Relaxed structures: R-3m CaCN2(01-12) on Cmcm Ta3N5(001)

4 cells of CaCN2(01-12) on 4 of Ta3N5(001), with [01-1-1] along [1-10]; the film is strained by +1.8% and −1.2% in the plane and −0.5% along its normal. The learned potential PET-MAD placed the film on the substrate, for up to three pairs of terminations. DFT then relaxed up to 6 Å on each side of the interface, with the rest of the substrate held and the rest of the film rigid, and the same atoms of each slab alone.

The strained slab of R-3m CaCN2(01-12) alone (28 C, 28 Ca and 56 N atoms), relaxed in r2SCAN+rVV10:
112
Lattice="-1.937 5.1202 0 -13.5591 -5.1202 0 0 0 32" pbc="T T F"
N -13.297 -3.629 7.048
N -9.908 -2.349 7.048
N -6.518 -1.068 7.048
N -3.128 0.211 7.048
C -12.879 -4.732 7.35
C -9.489 -3.452 7.351
C -6.099 -2.172 7.35
Ca -12.131 -1.588 7.409
C -2.709 -0.892 7.351
Ca -8.741 -0.308 7.409
Ca -5.351 0.972 7.409
Ca -1.962 2.252 7.409
N -14.391 -0.731 7.673
N -11.002 0.549 7.673
N -7.612 1.829 7.673
N -4.222 3.11 7.673
N -12.095 -1.683 9.813
N -8.706 -0.403 9.813
N -5.316 0.877 9.813
N -1.926 2.157 9.813
C -11.685 -2.762 10.231
C -8.295 -1.482 10.231
Ca -14.351 -0.836 10.18
C -4.906 -0.202 10.231
Ca -10.961 0.444 10.18
C -1.516 1.078 10.231
Ca -7.571 1.724 10.18
Ca -4.181 3.004 10.18
N -11.274 -3.841 10.645
N -7.884 -2.561 10.645
N -4.495 -1.281 10.645
N -1.105 -0.001 10.645
N -14.262 -1.101 12.629
N -10.872 0.179 12.629
N -7.482 1.459 12.629
N -4.093 2.739 12.629
Ca -11.173 -4.077 13.097
Ca -7.783 -2.797 13.097
C -13.836 -2.157 13.097
Ca -4.394 -1.517 13.097
C -10.446 -0.877 13.097
Ca -1.004 -0.237 13.097
C -7.056 0.403 13.097
C -3.666 1.683 13.097
N -13.41 -3.213 13.566
N -10.02 -1.933 13.566
N -6.631 -0.653 13.566
N -3.241 0.627 13.566
N -13.017 0.729 15.532
N -9.627 2.009 15.532
N -6.238 3.289 15.532
N -2.848 4.569 15.532
Ca -13.318 -3.527 16
Ca -9.928 -2.247 16
Ca -6.539 -0.967 16
C -12.591 -0.327 16
Ca -3.149 0.313 16
C -9.201 0.953 16
C -5.811 2.233 16
C -2.422 3.513 16
N -12.165 -1.383 16.469
N -8.775 -0.103 16.469
N -5.386 1.177 16.469
N -1.996 2.457 16.469
N -13.225 -3.842 18.436
N -9.835 -2.562 18.436
N -6.446 -1.282 18.436
N -3.056 -0.001 18.436
Ca -12.073 -1.698 18.904
Ca -8.684 -0.417 18.904
C -14.736 0.223 18.904
Ca -5.294 0.863 18.904
C -11.346 1.503 18.904
Ca -1.904 2.143 18.904
C -7.956 2.783 18.904
C -4.567 4.063 18.904
N -14.31 -0.834 19.372
N -10.92 0.446 19.372
N -7.531 1.727 19.372
N -4.141 3.007 19.372
N -11.965 -1.943 21.361
N -8.575 -0.663 21.361
N -5.185 0.617 21.361
N -1.795 1.897 21.361
C -11.56 -3.017 21.789
C -8.17 -1.737 21.789
Ca -14.221 -1.099 21.838
C -4.78 -0.457 21.789
Ca -10.831 0.181 21.838
C -1.391 0.823 21.789
Ca -7.441 1.461 21.838
Ca -4.052 2.741 21.838
N -11.155 -4.092 22.217
N -7.765 -2.812 22.217
N -4.375 -1.532 22.217
N -0.986 -0.251 22.217
N -14.171 -1.229 24.358
N -10.781 0.051 24.358
N -7.391 1.331 24.358
N -4.002 2.611 24.358
Ca -13.046 0.914 24.625
Ca -9.656 2.194 24.625
Ca -6.266 3.474 24.625
Ca -2.877 4.754 24.625
C -13.751 -2.341 24.708
C -10.361 -1.061 24.708
C -6.972 0.219 24.708
C -3.582 1.499 24.708
N -13.339 -3.44 25.027
N -9.949 -2.16 25.027
N -6.559 -0.88 25.027
N -3.169 0.4 25.027
